Relaxed structures from a DFT study of a Ge dangling bond (backed by two Si and one Ge) near the interface of SiO2 on relaxed Si0.75Ge0.25(001)

They can include metastable forms and reference structures, such as a clean host or a free molecule. Learned potentials proposed many of the starting structures, and made any amorphous part.

A periodic cell (Ge24H3O72Si112, charge -1), relaxed in r2SCAN:
211
Lattice="10.9898 0 0 0 10.9898 0 0.0872 0.6446 30.3031" pbc="T T T"
H 2.724 8.346 0.032
O 10.624 5.259 0.133
O 10.911 0.378 0.298
O 5.284 9.129 0.422
O 3.503 10.956 0.377
Ge 6.599 1.213 0.542
Ge 1.72 7.322 0.545
Si 4.686 4.71 0.703
Si 6.564 6.27 0.72
Si 0.952 1.542 0.828
Si 9.862 10.2 0.783
Si 9.498 4.37 0.895
Si 5.764 8.237 1.722
Si 2.732 0.406 1.797
Si 5.586 2.913 1.939
Si 2.87 5.703 1.888
Si 0.104 8.503 1.924
Si 8.199 0.213 2.048
Si 10.82 2.972 2.188
Si 8.198 5.667 2.26
Si 4.205 7.108 3.234
Si 1.534 9.832 3.235
Si 4.14 1.614 3.266
Si 1.44 4.341 3.268
Si 9.68 7.154 3.321
Si 6.935 9.673 3.272
Si 9.521 1.556 3.483
Si 6.92 4.162 3.471
Ge 5.497 0.121 4.606
Si 2.853 8.463 4.641
Ge 0.06 0.145 4.669
Si 2.793 2.973 4.661
Ge 0.047 5.703 4.672
Ge 5.497 5.654 4.686
Si 8.329 8.457 4.724
Si 8.268 2.912 4.886
Ge 6.863 1.494 6.138
Ge 1.431 1.588 6.073
Si 4.121 4.302 6.103
Si 9.675 4.324 6.126
Ge 6.939 7.05 6.083
Ge 1.453 7.103 6.067
Si 4.153 9.791 6.079
Si 9.673 9.792 6.117
Si 5.531 8.443 7.444
Si 2.804 0.176 7.453
Si 5.491 2.93 7.473
Si 0.044 2.95 7.47
Si 2.785 5.683 7.465
Si 8.302 5.672 7.485
Si 0.044 8.438 7.481
Si 8.305 11.146 7.488
Si 4.133 1.568 8.83
Si 9.655 1.575 8.817
Si 1.425 4.299 8.818
Si 6.922 4.276 8.812
Si 4.154 7.074 8.799
Si 9.645 7.068 8.831
Si 1.439 9.795 8.824
Si 6.92 9.78 8.814
Si 8.308 2.937 10.188
Si 2.797 2.955 10.186
Ge 10.999 5.643 10.197
Ge 5.512 5.664 10.174
Si 2.81 8.433 10.192
Si 8.274 8.44 10.182
Ge 0.042 11.171 10.206
Ge 5.535 11.17 10.197
Ge 1.443 1.609 11.624
Ge 6.943 1.591 11.621
Si 4.139 4.296 11.583
Si 9.633 4.271 11.614
Ge 1.43 7.032 11.588
Ge 6.907 7.065 11.593
Si 4.163 9.786 11.586
Si 9.62 9.785 11.561
Si 10.957 8.391 12.893
Si 5.546 3.016 12.965
Si 11.025 2.967 13.022
Si 2.771 5.606 12.988
Si 8.268 5.654 12.953
Si 5.497 8.424 12.982
Si 2.849 11.181 12.953
Si 8.328 11.163 12.978
Si 1.365 9.78 14.137
Si 4.241 1.607 14.3
Si 4.072 7.045 14.309
Si 9.655 6.973 14.298
Si 6.959 9.75 14.292
Si 9.627 1.616 14.35
Si 1.407 4.298 14.446
Si 6.887 4.384 14.38
Si 2.626 8.411 15.561
Si 8.328 8.373 15.64
Ge 0.057 11.143 15.625
Si 2.796 2.837 15.741
Si 8.366 3.104 15.696
Ge 5.673 11.192 15.661
Ge 5.463 5.804 15.78
Ge 10.956 5.654 15.869
Ge 3.731 10.151 16.688
Si 1.986 0.83 16.834
Si 10.118 9.326 16.834
Si 0.852 7.655 16.942
Si 7.133 1.618 16.977
Si 4.193 4.232 17.071
Si 6.904 7.218 17.136
Ge 10.027 3.837 17.334
O 8.33 0.933 17.902
O 7.539 6.081 18.093
H 3.929 9.738 18.137
O 3.291 5.071 18.209
O 6.323 8.366 18.183
Si 5.465 2.617 18.252
O 9.735 9.754 18.392
O 1.834 0.678 18.503
O 4.348 1.469 18.646
O 1.095 7.575 18.599
Si 8.776 5.318 18.832
Si 8.833 10.921 19.053
Si 2.916 1.491 19.396
O 2.276 2.95 19.414
Si 2.383 4.525 19.437
O 0.893 5.098 19.367
O 9.744 6.528 19.418
Si 0.346 6.592 19.647
Si 6.466 9.042 19.645
O 6.005 3.133 19.696
O 7.487 10.285 19.692
O 9.711 0.698 20.201
O 8.077 4.678 20.189
O 5.013 9.572 20.175
Si 6.631 4.205 20.709
O 5.567 5.42 20.848
O 6.994 7.977 20.766
O 3.169 1.03 20.918
O 2.996 4.9 20.881
O 3.794 7.372 20.887
O 0.73 6.95 21.18
Si 4.137 5.884 21.412
Si 4.199 8.852 21.383
Si 10.274 11.298 21.668
O 0.871 0.485 21.934
O 2.877 9.64 21.852
O 9.969 9.723 21.851
O 6.782 3.458 22.135
Si 2.453 11.191 22.093
Si 6.744 8.029 22.366
O 5.27 8.68 22.616
Si 0.439 6.656 22.731
O 9.476 1.132 22.807
O 4.077 5.855 23.027
O 6.872 6.539 22.955
O 10.935 5.161 23.125
O 7.838 8.925 23.133
Si 9.446 8.938 23.149
O 10.13 7.5 23.156
O 2.994 0.605 23.565
Si 6.365 3.092 23.641
O 1.764 6.99 23.613
O 5.005 2.239 23.738
Si 9.075 1.84 24.199
Si 3.11 6.33 24.234
O 7.505 2.145 24.258
O 9.913 3.19 24.35
Si 10.047 4.777 24.427
Si 7.051 5.869 24.411
O 6.226 4.475 24.484
O 9.899 9.595 24.52
Si 3.941 1.396 24.609
O 8.611 5.505 24.569
O 2.78 5.039 25.135
O 3.887 7.407 25.16
O 3.025 2.447 25.422
O 9.387 0.941 25.5
O 6.489 6.933 25.513
O 4.656 11.429 25.723
O 10.845 5.167 25.775
Si 10.074 10.514 25.792
O 0.676 10.678 26.012
Si 3.156 3.867 26.164
Si 5.126 7.519 26.203
O 5.231 9.062 26.69
O 4.606 4.061 26.851
Si 4.498 10.471 27.034
O 9.411 9.827 27.104
O 2.915 10.251 27.297
O 2.161 3.889 27.413
Si 10.577 5.122 27.358
Si 1.441 10.86 27.422
O 4.858 6.602 27.512
O 9.081 5.647 27.707
O 1.378 1.425 27.799
O 10.716 3.603 27.955
Si 5.136 5.076 27.99
O 0.667 6.14 28.03
O 6.706 4.714 28.116
Si 1.186 2.946 28.26
O 5.068 11.1 28.435
O 0.625 10.009 28.532
Si 10.055 9.531 28.555
Si 7.95 5.436 28.837
O 10.086 7.982 28.962
O 4.432 4.907 29.44
Si 0.31 6.973 29.379
O 7.38 6.818 29.509
H 7.397 2.393 29.613
O 9.237 10.329 29.693
O 1.554 3.03 29.824
O 8.561 4.484 30.016
Si 5.065 11.229 30.077

A periodic cell (Ge24H3O72Si112, net moment 1 μB), relaxed in r2SCAN:
211
Lattice="10.9898 0 0 0 10.9898 0 0.0872 0.6446 30.3031" pbc="T T T"
H 2.731 8.348 0.034
O 10.642 5.244 0.133
O 10.913 0.375 0.299
O 5.285 9.129 0.428
O 3.506 10.958 0.377
Ge 6.604 1.211 0.539
Ge 1.727 7.322 0.543
Si 4.689 4.708 0.701
Si 6.566 6.269 0.718
Si 0.953 1.54 0.825
Si 9.862 10.197 0.779
Si 9.504 4.367 0.89
Si 5.768 8.235 1.722
Si 2.735 0.407 1.794
Si 5.592 2.911 1.934
Si 2.874 5.702 1.886
Si 0.109 8.502 1.92
Si 8.202 0.211 2.046
Si 10.822 2.969 2.188
Si 8.204 5.668 2.254
Si 4.209 7.105 3.233
Si 1.537 9.831 3.231
Si 4.146 1.614 3.263
Si 1.444 4.338 3.264
Si 9.686 7.154 3.317
Si 6.94 9.671 3.27
Si 9.524 1.552 3.481
Si 6.927 4.161 3.465
Ge 5.502 0.12 4.601
Si 2.857 8.462 4.637
Ge 0.065 0.142 4.665
Si 2.799 2.972 4.656
Ge 0.052 5.701 4.666
Ge 5.503 5.652 4.68
Si 8.336 8.456 4.72
Si 8.273 2.911 4.881
Ge 6.868 1.491 6.132
Ge 1.438 1.585 6.066
Si 4.128 4.3 6.097
Si 9.681 4.322 6.12
Ge 6.945 7.048 6.076
Ge 1.459 7.1 6.061
Si 4.159 9.79 6.073
Si 9.68 9.791 6.113
Si 2.811 0.175 7.447
Si 5.538 8.442 7.436
Si 0.052 2.949 7.463
Si 5.498 2.927 7.467
Si 2.793 5.681 7.458
Si 8.309 5.671 7.478
Si 0.052 8.436 7.475
Si 8.312 11.144 7.482
Si 4.141 1.565 8.824
Si 9.664 1.573 8.808
Si 1.433 4.297 8.81
Si 6.93 4.273 8.803
Si 4.162 7.073 8.791
Si 9.652 7.067 8.822
Si 1.448 9.793 8.818
Si 6.927 9.778 8.807
Si 8.316 2.934 10.178
Si 2.804 2.953 10.178
Ge 11.009 5.643 10.186
Ge 5.522 5.662 10.163
Si 2.821 8.431 10.185
Si 8.283 8.438 10.173
Ge 0.051 11.171 10.196
Ge 5.542 11.166 10.189
Si 9.63 9.784 11.549
Ge 1.456 1.604 11.615
Ge 6.952 1.588 11.61
Si 4.147 4.296 11.571
Si 9.644 4.268 11.599
Ge 1.439 7.031 11.578
Ge 6.914 7.065 11.583
Si 4.174 9.783 11.58
Si 8.283 5.651 12.937
Si 10.974 8.4 12.881
Si 2.861 11.177 12.946
Si 0.046 2.968 13.006
Si 5.548 3.008 12.951
Si 2.787 5.611 12.98
Si 5.507 8.421 12.977
Si 8.331 11.152 12.966
Si 1.379 9.781 14.137
Si 4.257 1.597 14.293
Si 9.662 1.589 14.326
Si 4.085 7.044 14.308
Si 9.657 6.987 14.276
Si 6.973 9.739 14.29
Si 1.444 4.271 14.427
Si 6.877 4.404 14.353
Si 8.291 3.011 15.624
Si 2.648 8.418 15.561
Ge 0.077 11.136 15.634
Si 2.827 2.826 15.741
Si 8.341 8.368 15.651
Ge 5.681 11.174 15.655
Ge 0.071 5.729 15.809
Ge 5.471 5.81 15.792
Ge 3.749 10.148 16.701
Si 2.009 0.821 16.84
Si 10.118 9.338 16.851
Si 7.113 1.581 17.006
Si 0.883 7.702 16.968
Si 4.2 4.234 17.076
Si 6.879 7.262 17.149
Ge 9.724 4.174 17.156
O 8.357 0.962 17.913
O 3.264 5.069 18.184
O 7.479 6.152 18.175
O 6.304 8.429 18.171
H 3.935 9.747 18.153
Si 5.466 2.625 18.27
O 9.724 9.761 18.404
O 1.841 0.67 18.505
O 1.112 7.59 18.619
O 4.341 1.498 18.688
Si 8.709 5.437 18.938
Si 8.835 10.937 19.074
O 0.851 5.101 19.308
Si 2.896 1.504 19.416
O 2.227 2.954 19.384
Si 2.349 4.53 19.411
O 9.748 6.59 19.443
O 6.087 3.14 19.677
Si 0.36 6.604 19.661
Si 6.449 9.075 19.652
O 7.473 10.317 19.693
O 9.717 0.713 20.212
O 4.996 9.599 20.18
O 8.075 4.732 20.261
Si 6.617 4.211 20.743
O 2.956 4.92 20.847
O 5.528 5.402 20.836
O 6.978 7.993 20.755
O 3.133 1.062 20.94
O 3.787 7.384 20.867
O 0.754 6.914 21.19
Si 4.102 5.892 21.4
Si 4.183 8.862 21.383
Si 10.258 11.305 21.691
O 2.858 9.651 21.841
O 9.948 9.729 21.849
O 0.852 0.489 21.963
Si 2.435 11.198 22.114
O 6.763 3.452 22.151
Si 6.729 8.03 22.363
O 5.254 8.68 22.61
Si 0.427 6.64 22.745
O 9.443 1.138 22.814
O 6.857 6.534 22.937
O 4.037 5.855 23.009
O 10.921 5.144 23.126
O 10.105 7.487 23.114
O 7.825 8.922 23.129
Si 9.434 8.93 23.145
O 2.99 0.594 23.579
O 1.74 6.987 23.635
O 4.995 2.233 23.746
Si 6.347 3.096 23.666
Si 9.062 1.836 24.222
Si 3.095 6.326 24.241
O 7.498 2.171 24.287
O 9.924 3.17 24.382
Si 10.037 4.762 24.435
Si 7.039 5.872 24.403
O 6.191 4.491 24.481
O 8.593 5.48 24.546
O 9.904 9.567 24.517
Si 3.935 1.39 24.625
O 2.781 5.03 25.136
O 3.889 7.404 25.148
O 3.015 2.441 25.429
O 9.359 0.906 25.5
O 6.491 6.947 25.497
O 4.659 11.427 25.73
O 10.834 5.182 25.772
Si 10.066 10.489 25.794
O 0.666 10.673 26.011
Si 3.152 3.861 26.171
Si 5.124 7.518 26.198
O 5.222 9.058 26.69
O 4.604 4.048 26.855
Si 4.493 10.468 27.039
O 9.408 9.795 27.103
O 2.909 10.259 27.295
O 2.155 3.89 27.416
Si 10.573 5.131 27.357
Si 1.431 10.86 27.421
O 4.86 6.592 27.498
O 9.078 5.657 27.704
O 1.359 1.425 27.795
O 10.71 3.611 27.951
Si 5.138 5.068 27.987
O 0.667 6.149 28.025
O 6.708 4.709 28.112
Si 1.175 2.947 28.258
O 5.068 11.095 28.438
O 0.62 10.003 28.53
Si 10.052 9.52 28.558
Si 7.948 5.437 28.834
O 10.084 7.977 28.987
O 4.435 4.909 29.439
Si 0.315 6.969 29.383
O 7.374 6.817 29.506
H 7.406 2.391 29.612
O 9.235 10.33 29.69
O 1.548 3.029 29.821
O 8.563 4.486 30.013
Si 5.068 11.228 30.078

A periodic cell (Ge24H3O72Si112, charge +1), relaxed in r2SCAN:
211
Lattice="10.9898 0 0 0 10.9898 0 0.0872 0.6446 30.3031" pbc="T T T"
H 2.739 8.348 0.033
O 10.651 5.243 0.137
O 10.916 0.374 0.303
O 5.286 9.13 0.431
O 3.51 10.959 0.379
Ge 6.608 1.209 0.533
Ge 1.732 7.322 0.535
Si 4.691 4.707 0.696
Si 6.569 6.267 0.713
Si 0.954 1.541 0.824
Si 9.864 10.195 0.774
Si 9.509 4.366 0.884
Si 5.772 8.234 1.72
Si 2.739 0.407 1.792
Si 5.598 2.91 1.929
Si 2.876 5.701 1.881
Si 0.114 8.5 1.914
Si 8.204 0.21 2.042
Si 10.823 2.969 2.19
Si 8.209 5.667 2.252
Si 4.212 7.102 3.227
Si 1.541 9.829 3.225
Si 4.152 1.614 3.258
Si 1.449 4.337 3.259
Si 9.693 7.152 3.311
Si 6.946 9.669 3.266
Si 9.527 1.55 3.477
Si 6.933 4.16 3.458
Ge 5.507 0.117 4.596
Si 2.863 8.46 4.633
Ge 0.071 0.141 4.66
Si 2.805 2.971 4.652
Ge 0.057 5.699 4.663
Ge 5.507 5.652 4.674
Si 8.341 8.454 4.716
Si 8.277 2.91 4.879
Ge 6.873 1.488 6.126
Ge 1.445 1.583 6.06
Si 4.136 4.297 6.091
Si 9.688 4.319 6.116
Ge 6.952 7.045 6.068
Ge 1.466 7.098 6.054
Si 4.166 9.788 6.068
Si 9.687 9.788 6.106
Si 2.818 0.173 7.442
Si 5.546 8.439 7.432
Si 0.061 2.945 7.46
Si 5.504 2.924 7.462
Si 2.8 5.679 7.453
Si 8.314 5.669 7.473
Si 0.06 8.434 7.47
Si 8.319 11.14 7.477
Si 4.149 1.561 8.819
Si 9.671 1.567 8.803
Si 1.444 4.295 8.806
Si 6.936 4.269 8.796
Si 4.169 7.072 8.784
Si 9.659 7.065 8.815
Si 1.458 9.789 8.811
Si 6.933 9.777 8.802
Si 2.816 2.95 10.178
Si 8.322 2.931 10.17
Ge 0.028 5.643 10.178
Ge 5.527 5.658 10.159
Si 2.832 8.431 10.181
Si 8.292 8.437 10.169
Ge 0.061 11.166 10.193
Ge 5.549 11.163 10.186
Si 9.636 9.78 11.547
Ge 1.47 1.595 11.609
Ge 6.962 1.586 11.603
Si 4.159 4.296 11.574
Si 9.653 4.265 11.584
Ge 1.449 7.028 11.57
Ge 6.915 7.069 11.574
Si 4.183 9.78 11.576
Si 8.294 5.647 12.924
Si 10.995 8.401 12.878
Si 2.872 11.174 12.946
Si 0.051 2.966 12.992
Si 5.56 2.999 12.952
Si 2.794 5.614 12.979
Si 5.513 8.42 12.977
Si 8.336 11.149 12.961
Si 1.392 9.781 14.14
Si 4.267 1.593 14.294
Si 9.69 1.573 14.31
Si 6.878 4.427 14.344
Si 4.09 7.046 14.309
Si 9.645 7.001 14.257
Si 6.979 9.741 14.285
Si 1.458 4.248 14.41
Si 8.272 2.967 15.599
Si 2.661 8.423 15.566
Ge 0.09 11.133 15.636
Si 2.843 2.823 15.743
Si 8.346 8.378 15.65
Ge 5.689 11.169 15.657
Ge 0.11 5.757 15.797
Ge 5.47 5.815 15.798
Ge 3.761 10.149 16.712
Si 2.021 0.821 16.848
Si 10.118 9.348 16.857
Si 7.105 1.572 17.027
Ge 9.548 4.379 17.028
Si 0.897 7.729 16.986
Si 4.2 4.239 17.081
Si 6.869 7.284 17.144
O 8.372 0.984 17.92
O 3.241 5.074 18.165
O 7.488 6.161 18.156
O 6.306 8.437 18.175
H 3.943 9.755 18.166
Si 5.464 2.633 18.285
O 9.716 9.768 18.404
O 1.845 0.667 18.508
O 1.119 7.6 18.63
O 4.335 1.517 18.708
Si 8.689 5.49 18.994
Si 8.836 10.947 19.084
O 0.826 5.106 19.278
Si 2.884 1.514 19.429
O 2.201 2.959 19.361
Si 2.328 4.535 19.397
O 9.749 6.624 19.456
O 6.128 3.147 19.668
Si 0.367 6.612 19.673
Si 6.445 9.086 19.661
O 7.464 10.333 19.684
O 9.72 0.721 20.215
O 4.991 9.604 20.179
O 8.066 4.765 20.292
Si 6.604 4.216 20.764
O 2.936 4.93 20.827
O 5.506 5.397 20.823
O 6.98 8 20.754
O 3.78 7.39 20.861
O 3.114 1.084 20.952
O 0.766 6.901 21.197
Si 4.083 5.896 21.396
Si 4.176 8.866 21.385
Si 10.25 11.306 21.702
O 2.853 9.66 21.833
O 9.932 9.73 21.841
O 0.843 0.488 21.973
Si 2.426 11.203 22.125
O 6.749 3.453 22.161
Si 6.725 8.028 22.367
O 5.25 8.681 22.606
O 9.426 1.136 22.817
Si 0.428 6.637 22.757
O 6.847 6.528 22.929
O 4.02 5.848 23.001
O 10.921 5.142 23.127
O 10.103 7.487 23.102
O 7.821 8.917 23.134
Si 9.431 8.93 23.145
O 2.986 0.592 23.587
O 1.738 6.991 23.644
Si 6.337 3.097 23.681
O 4.984 2.238 23.751
Si 9.052 1.833 24.229
Si 3.093 6.324 24.246
O 7.489 2.171 24.295
O 9.916 3.167 24.376
Si 10.035 4.757 24.436
Si 7.038 5.874 24.403
O 6.187 4.497 24.487
O 8.593 5.481 24.535
O 9.914 9.571 24.509
Si 3.929 1.39 24.634
O 2.779 5.029 25.139
O 3.897 7.401 25.141
O 3.004 2.439 25.435
O 9.352 0.901 25.503
O 6.498 6.956 25.491
O 4.658 11.428 25.732
O 10.832 5.177 25.77
Si 10.067 10.486 25.794
O 0.665 10.679 26.014
Si 3.148 3.859 26.175
Si 5.129 7.519 26.196
O 5.222 9.057 26.691
O 4.603 4.042 26.855
Si 4.492 10.466 27.04
O 9.409 9.784 27.098
O 2.909 10.257 27.298
O 2.154 3.893 27.421
Si 10.573 5.128 27.356
Si 1.431 10.86 27.424
O 4.867 6.587 27.492
O 9.078 5.656 27.701
O 1.362 1.424 27.805
O 10.708 3.61 27.953
Si 5.14 5.064 27.984
O 0.666 6.148 28.022
O 6.709 4.702 28.113
Si 1.175 2.947 28.26
O 5.069 11.093 28.439
O 0.619 10 28.531
Si 10.051 9.516 28.556
Si 7.949 5.434 28.83
O 10.083 7.974 28.994
O 4.436 4.91 29.437
Si 0.317 6.967 29.379
O 7.374 6.814 29.504
H 7.415 2.392 29.612
O 9.234 10.329 29.688
O 1.546 3.034 29.825
O 8.567 4.487 30.011
Si 5.07 11.227 30.075

A periodic cell (Ge24H3O72Si112, charge +1), relaxed in HSE06:
211
Lattice="10.9898 0 0 0 10.9898 0 0.0872 0.6446 30.3031" pbc="T T T"
H 2.729 8.342 0.051
O 10.62 5.268 0.164
O 10.913 0.357 0.335
O 5.292 9.119 0.443
O 3.519 10.943 0.408
Ge 6.607 1.203 0.547
Ge 1.721 7.316 0.554
Si 4.688 4.712 0.726
Si 6.567 6.261 0.749
Si 0.953 1.527 0.83
Si 9.862 10.183 0.803
Si 9.499 4.369 0.912
Si 5.77 8.231 1.737
Si 2.736 0.404 1.806
Si 5.594 2.904 1.941
Si 2.871 5.703 1.902
Si 0.11 8.493 1.938
Si 8.202 0.208 2.058
Si 10.831 2.967 2.191
Si 8.204 5.662 2.282
Si 4.207 7.108 3.239
Si 1.54 9.828 3.239
Si 4.146 1.615 3.27
Si 1.448 4.334 3.272
Si 9.687 7.152 3.331
Si 6.944 9.667 3.28
Si 9.527 1.555 3.483
Si 6.924 4.151 3.474
Ge 5.504 0.117 4.601
Si 2.862 8.464 4.643
Ge 0.068 0.143 4.664
Si 2.804 2.972 4.661
Ge 0.054 5.697 4.67
Ge 5.502 5.65 4.679
Si 8.34 8.456 4.728
Si 8.278 2.909 4.887
Ge 6.872 1.487 6.131
Ge 1.442 1.584 6.066
Si 4.132 4.3 6.098
Si 9.685 4.32 6.123
Ge 6.948 7.045 6.074
Ge 1.464 7.099 6.061
Si 4.164 9.79 6.077
Si 9.686 9.793 6.113
Si 2.817 0.175 7.444
Si 5.544 8.441 7.433
Si 0.059 2.948 7.461
Si 5.503 2.928 7.461
Si 2.799 5.681 7.456
Si 8.314 5.67 7.475
Si 0.057 8.438 7.47
Si 8.319 11.142 7.479
Si 4.147 1.567 8.816
Si 9.67 1.572 8.801
Si 1.443 4.296 8.804
Si 6.934 4.273 8.794
Si 4.166 7.076 8.783
Si 9.656 7.07 8.812
Si 1.457 9.791 8.809
Si 6.934 9.777 8.8
Si 8.322 2.936 10.161
Si 2.815 2.955 10.171
Ge 11.017 5.648 10.17
Ge 5.526 5.662 10.152
Si 2.83 8.434 10.174
Si 8.29 8.44 10.164
Ge 0.061 11.17 10.186
Ge 5.549 11.166 10.177
Si 9.638 9.784 11.537
Ge 1.471 1.598 11.604
Ge 6.962 1.591 11.592
Si 4.156 4.3 11.566
Si 9.651 4.271 11.574
Ge 1.448 7.032 11.564
Ge 6.915 7.07 11.57
Si 4.181 9.784 11.567
Si 5.556 3.002 12.937
Si 8.294 5.649 12.912
Si 10.995 8.41 12.866
Si 2.876 11.175 12.937
Si 8.337 11.153 12.945
Si 0.05 2.974 12.976
Si 2.795 5.618 12.97
Si 5.509 8.425 12.965
Si 1.396 9.783 14.128
Si 9.645 7.009 14.239
Si 4.268 1.597 14.281
Si 9.695 1.576 14.29
Si 6.876 4.425 14.326
Si 4.087 7.052 14.297
Si 6.979 9.748 14.263
Si 1.459 4.247 14.395
Si 8.257 2.949 15.572
Si 2.659 8.428 15.556
Si 8.347 8.393 15.624
Ge 0.101 11.141 15.615
Ge 5.694 11.175 15.638
Si 2.844 2.825 15.724
Ge 0.124 5.782 15.762
Ge 5.469 5.815 15.777
Ge 3.768 10.154 16.695
Si 2.032 0.826 16.828
Si 10.12 9.361 16.833
Si 7.103 1.572 17.025
Ge 9.521 4.413 16.983
Si 0.892 7.743 16.979
Si 4.198 4.238 17.061
Si 6.889 7.273 17.107
O 8.362 1 17.934
O 7.582 6.119 18.039
H 3.958 9.757 18.149
O 3.25 5.067 18.154
O 6.324 8.374 18.183
Si 5.454 2.635 18.265
O 9.721 9.787 18.376
O 1.846 0.682 18.485
O 1.098 7.599 18.622
O 4.327 1.518 18.674
Si 8.706 5.471 18.993
Si 8.836 10.944 19.077
O 0.836 5.107 19.256
Si 2.885 1.518 19.409
O 2.207 2.964 19.355
Si 2.338 4.537 19.386
O 9.754 6.599 19.472
O 6.096 3.155 19.653
Si 0.372 6.604 19.672
Si 6.457 9.054 19.653
O 7.473 10.301 19.657
O 9.714 0.706 20.218
O 5.003 9.577 20.156
O 8.036 4.759 20.263
Si 6.584 4.204 20.757
O 2.937 4.938 20.814
O 5.498 5.388 20.843
O 6.988 7.983 20.756
O 3.13 1.09 20.929
O 3.784 7.389 20.878
O 0.766 6.883 21.197
Si 4.076 5.895 21.407
Si 4.191 8.869 21.378
Si 10.27 11.318 21.702
O 2.88 9.679 21.823
O 0.865 0.499 21.942
O 9.955 9.75 21.875
O 6.751 3.43 22.142
Si 2.446 11.219 22.11
Si 6.732 8.03 22.366
O 5.266 8.697 22.595
O 9.472 1.169 22.813
Si 0.431 6.642 22.762
O 6.838 6.537 22.94
O 3.999 5.838 23.008
O 10.92 5.156 23.147
O 10.116 7.503 23.099
O 7.829 8.921 23.117
Si 9.435 8.937 23.159
O 2.993 0.613 23.573
O 1.739 6.999 23.646
O 5.014 2.211 23.748
Si 6.356 3.081 23.669
Si 9.081 1.845 24.228
O 7.515 2.163 24.275
Si 3.085 6.325 24.257
O 9.921 3.187 24.392
Si 7.035 5.872 24.406
O 6.205 4.482 24.468
Si 10.032 4.775 24.455
O 8.591 5.498 24.536
O 9.871 9.552 24.546
Si 3.942 1.391 24.632
O 3.896 7.396 25.148
O 2.767 5.038 25.155
O 3.037 2.46 25.42
O 9.381 0.911 25.497
O 6.485 6.941 25.496
O 4.644 11.424 25.74
O 10.81 5.195 25.795
Si 10.058 10.485 25.811
O 0.661 10.639 26.015
Si 3.149 3.868 26.185
Si 5.125 7.519 26.204
O 5.218 9.06 26.685
O 4.592 4.072 26.877
Si 4.486 10.462 27.049
O 9.393 9.821 27.127
O 2.904 10.249 27.302
O 2.144 3.872 27.418
Si 10.56 5.119 27.38
Si 1.425 10.844 27.422
O 4.87 6.604 27.509
O 9.067 5.639 27.735
O 1.347 1.411 27.774
O 10.701 3.594 27.949
Si 5.132 5.084 28.012
O 6.696 4.708 28.147
O 0.656 6.124 28.056
Si 1.163 2.926 28.252
O 0.615 10.002 28.539
O 5.058 11.08 28.452
Si 10.048 9.523 28.571
Si 7.94 5.428 28.866
O 10.085 7.976 28.974
Si 0.301 6.966 29.395
O 4.429 4.939 29.462
O 7.373 6.805 29.543
H 7.413 2.385 29.622
O 9.239 10.314 29.718
O 1.535 2.997 29.814
O 8.558 4.48 30.043
Si 5.069 11.214 30.09
